Relaxed structures: Fm-3m SrF2(110) on I-42d CuGaSe2(110)

2 cells of SrF2(110) on 1 of CuGaSe2(110), with [1-12] along [1-11]; the film is strained by −3.1% and −4.4% in the plane and +3.3% along its normal. The learned potential PET-MAD placed the film on the substrate, for up to three pairs of terminations. DFT then relaxed up to 6 Å on each side of the interface, with the rest of the substrate held and the rest of the film rigid, and the same atoms of each slab alone.

The strained slab of Fm-3m SrF2(110) alone (36 F and 18 Sr atoms), relaxed in r2SCAN+rVV10:
54
Lattice="6.7912 0 0 -2.1829 6.4309 0 0 0 30.24" pbc="T T F"
F 4.872 1.289 6.686
F 2.664 2.873 6.692
F 0.387 4.503 6.687
F -1.825 6.088 6.688
Sr 2.612 0.474 6.814
Sr 4.917 3.688 6.815
Sr 6.006 0.474 8.738
Sr 1.518 3.69 8.741
F 1.52 1.256 8.811
F -0.784 2.908 8.813
F 3.825 4.472 8.811
F 1.521 6.125 8.812
Sr 2.61 0.476 10.921
F 4.918 1.256 10.896
F 2.61 2.911 10.896
Sr 4.914 3.691 10.921
F 0.431 4.472 10.896
F -1.877 6.127 10.896
Sr 6.005 0.477 13.013
F 1.516 1.261 13.012
F -0.783 2.909 13.012
Sr 1.518 3.692 13.013
F 3.82 4.476 13.012
F 1.521 6.124 13.012
Sr 2.609 0.477 15.122
F 4.912 1.261 15.121
F 2.612 2.909 15.121
Sr 4.913 3.692 15.122
F 0.425 4.476 15.121
F -1.875 6.124 15.121
Sr 6.005 0.477 17.231
F 1.516 1.261 17.23
F -0.783 2.909 17.23
Sr 1.518 3.692 17.231
F 3.82 4.476 17.23
F 1.521 6.124 17.23
Sr 2.61 0.476 19.323
F 4.919 1.256 19.349
F 2.61 2.911 19.349
Sr 4.914 3.691 19.323
F 0.431 4.471 19.349
F -1.877 6.126 19.349
F 1.52 1.257 21.431
F -0.784 2.91 21.429
F 3.824 4.473 21.431
F 1.52 6.125 21.429
Sr 6.005 0.475 21.5
Sr 1.518 3.69 21.5
Sr 2.612 0.474 23.429
Sr 4.916 3.689 23.429
F 4.872 1.288 23.554
F 2.662 2.873 23.553
F 0.385 4.504 23.554
F -1.825 6.088 23.553
